Relaxed structures from a DFT study of these cases:
- an O vacancy near the interface of amorphous SiO2 on amorphous InGaZnO4
- an O vacancy with added 2 H near the interface of amorphous SiO2 on amorphous InGaZnO4

They can include metastable forms and reference structures, such as a clean host or a free molecule. Learned potentials proposed many of the starting structures, and made any amorphous part.

A periodic cell (Ga20In20O150Si35Zn20), relaxed in r2SCAN:
245
Lattice="11 0 0 0 11 0 0 0 26.3236" pbc="T T T"
Si 9.387 10.11 0.105
O 4.589 10.216 0.168
O 9.711 0.637 0.276
O 6.64 1.67 0.273
O 7.747 9.796 0.389
O 6.633 7.074 0.547
Zn 8.717 2.177 0.559
O 4.469 3.483 0.553
O 1.42 7.467 0.58
Ga 6.245 10.895 0.656
O 1.86 2.366 0.787
In 5.182 5.57 0.83
O 9.402 6.221 0.906
O 1.957 10.32 0.872
O 10.095 9.134 1.222
Zn 0.223 6.139 1.377
In 8.311 7.879 1.505
Ga 0.96 8.821 1.882
Zn 2.841 3.76 1.986
O 8.975 3.204 2.176
In 1.827 0.928 2.296
O 0.981 4.638 2.342
O 6.004 10.674 2.467
Zn 4.524 9.352 2.639
O 4.202 5.29 2.65
O 2.727 8.437 2.846
Ga 10.607 3.498 2.935
O 5.94 2.742 3.142
O 0.122 7.358 3.06
O 0.721 10.201 3.23
O 0.373 1.932 3.428
O 3.454 10.896 3.373
Zn 7.805 2.443 3.49
O 3.053 2.482 3.482
O 8.095 8.51 3.454
Zn 3.628 6.932 3.724
Ga 5.47 4.409 3.754
O 6.931 5.51 3.839
Zn 7.376 10.251 3.835
In 5.005 1.122 4.025
O 8.518 0.785 4.234
Zn 0.742 5.775 4.176
O 5.118 8.16 4.23
Ga 2.233 9.779 4.229
O 10.283 4.416 4.568
In 9.886 8.059 4.596
In 10.587 0.52 4.742
Zn 6.807 7.341 4.664
O 2.453 6.071 4.983
Ga 2.501 2.132 5.221
O 6.164 10.823 5.293
O 4.742 4.494 5.446
In 8.321 4.916 5.366
O 1.698 0.476 5.487
O 7.271 3.101 5.559
O 8.481 6.952 5.669
O 2.681 8.925 5.742
O 10.447 9.68 5.669
O 4.208 1.798 5.921
O 0.157 6.896 6.027
Zn 5.049 9.225 6
O 1.821 3.503 6.33
Ga 3.17 4.918 6.341
In 7.87 1.164 6.361
O 10.036 1.767 6.388
Zn 10.786 3.559 6.426
Ga 1.873 7.444 6.509
Ga 5.655 3.483 6.731
O 6.216 7.95 7.044
O 9.379 4.769 7.274
In 2.047 10.401 7.342
O 3.025 6.347 7.478
Ga 10.06 6.547 7.52
O 8.22 10.483 7.525
O 6.136 1.836 7.595
Zn 10.075 9.684 7.556
O 4.248 10.115 7.586
Ga 4.504 0.941 7.67
O 6.564 4.881 7.689
O 3.98 3.839 7.89
Ga 7.534 8.827 7.955
O 1.471 8.516 8.109
O 9.213 8.018 8.232
O 2.728 1.228 8.262
Zn 10.28 1.54 8.424
Ga 2.326 3.002 8.42
Zn 5.682 6.616 8.392
O 0.274 10.89 8.456
O 8.454 2.238 8.553
Ga 7.947 4.046 8.647
O 0.413 6.042 8.745
O 0.485 3.171 8.767
Ga 6.789 1.539 9.443
In 2.287 6.971 9.415
O 4.355 7.663 9.507
O 5.049 0.735 9.614
Ga 10.805 4.623 9.724
O 6.925 9.171 9.684
Zn 4.776 4.113 9.787
In 4.818 9.64 9.81
O 8.973 4.901 9.942
O 6.556 3.336 10.026
Zn 0.843 9.65 10.014
O 3.049 3.062 10.236
O 6.363 6.212 10.415
O 2.76 10.101 10.549
O 3.542 5.562 10.59
In 3.089 1.11 10.847
O 7.592 0.808 10.939
In 8.404 9.837 10.976
O 10.372 10.504 10.983
O 1.368 8.02 11.052
Ga 8.007 5.935 11.192
Ga 4.825 6.801 11.275
O 0.579 5.012 11.357
O 9.891 2.539 11.538
Zn 2.404 4.294 11.586
O 9.063 7.348 11.69
In 7.829 2.667 11.909
O 4.855 8.579 12
Ga 10.766 0.984 12.069
O 1.502 1.631 12.246
O 4.2 0.371 12.411
In 0.222 6.989 12.419
O 7.695 4.693 12.534
Zn 10.642 3.922 12.696
In 2.839 9.152 12.67
O 5.824 2.558 12.802
O 7.665 9.6 12.9
O 4.614 5.828 13.058
O 2.281 7.039 13.387
Si 5.019 1.259 13.488
O 2.477 4.34 13.523
Zn 8.575 7.961 13.535
Ga 5.862 9.267 13.528
O 10.021 0.116 13.582
O 10.315 5.577 13.711
In 6.015 4.387 13.754
O 10.449 8.441 13.799
O 1.45 10.161 13.803
Si 3.17 5.788 13.912
O 6.103 0.176 14.042
Zn 8.035 0.272 14.01
O 8.34 2.211 14.097
O 10.964 2.788 14.228
In 2.034 2.249 14.307
O 6.696 7.69 14.276
Si 10.936 9.915 14.265
O 4.219 9.254 14.507
O 4.056 1.957 14.552
Si 9.58 2.647 15.073
Si 9.84 5.556 15.258
O 8.685 6.699 15.447
O 6.429 5.258 15.484
O 3.529 5.785 15.493
Si 7.033 6.731 15.558
O 9.219 4.122 15.653
O 10.518 10.086 15.844
Si 4.148 9.695 16.079
O 0.105 5.873 16.192
O 9.816 1.632 16.299
O 1.784 2.018 16.315
O 2.893 10.627 16.389
O 5.516 10.441 16.497
O 8.017 10.866 16.472
Si 9.627 0.094 16.744
O 4.433 3.773 16.941
O 6.62 7.442 16.933
Si 3.671 5.191 17.006
O 4.132 8.394 17.031
Si 2.515 0.96 17.249
Si 6.63 0.252 17.288
O 6.317 1.851 17.316
O 2.168 5.048 17.608
Si 0.678 5.671 17.678
Si 5.269 7.565 17.827
Si 4.993 2.616 17.923
O 3.84 1.497 18.04
O 4.56 6.121 18.006
O 0.731 7.154 18.329
O 9.979 10.874 18.296
O 1.544 0.443 18.441
O 10.681 4.75 18.571
O 6.736 10.728 18.816
Si 0.127 0.669 19.139
O 10.669 2.203 19.113
O 5.821 8.255 19.188
O 5.376 3.281 19.365
O 2.767 8.322 19.584
Si 10.467 3.649 19.738
Si 1.35 7.563 19.749
Si 6.024 9.731 19.869
O 3.059 3.994 20.27
O 4.511 10.192 20.25
O 9.016 3.715 20.479
O 1.613 6.233 20.613
O 0.354 8.545 20.56
O 0.247 0.154 20.66
Si 4.625 3.889 20.67
Si 3.526 9.046 20.827
O 0.541 3.886 20.924
Si 1.889 4.734 21.09
O 5.089 5.368 21.139
O 6.846 9.75 21.25
Si 0.773 9.846 21.445
O 4.364 7.921 21.634
O 2.375 9.781 21.708
O 4.786 2.859 21.916
O 6.894 7.018 21.936
Si 8.725 3.813 22.068
Si 5.293 6.662 22.105
O 7.252 3.322 22.488
O 8.918 5.366 22.52
O 2.335 4.784 22.63
O 6.258 0.85 22.77
Si 8.195 6.78 22.848
O 9.235 8.006 22.755
Si 6.899 10.361 22.763
Si 5.968 2.419 22.915
O 9.779 2.905 22.916
O 0.062 9.847 22.881
O 8.492 10.544 23.062
Si 9.61 9.441 23.426
O 5.011 6.423 23.669
O 6.213 9.468 23.909
Si 1.875 4.819 24.154
Si 10.457 3.184 24.348
O 0.264 4.606 24.321
O 7.757 6.702 24.422
O 5.548 2.739 24.454
O 2.164 6.282 24.744
O 0.5 2.026 24.782
O 2.578 3.554 24.902
In 5.864 7.777 24.974
O 9.732 9.364 25.031
O 2.721 8.97 25.118
O 2.819 0.785 25.201
O 9.276 3.431 25.448
Si 1.967 2.156 25.5
In 8.406 5.299 25.754
Si 2.58 7.462 25.754
Si 5.765 2.967 26.038
Si 3.038 10.345 25.963
O 6.704 4.298 26.294
O 4.079 7.125 26.301
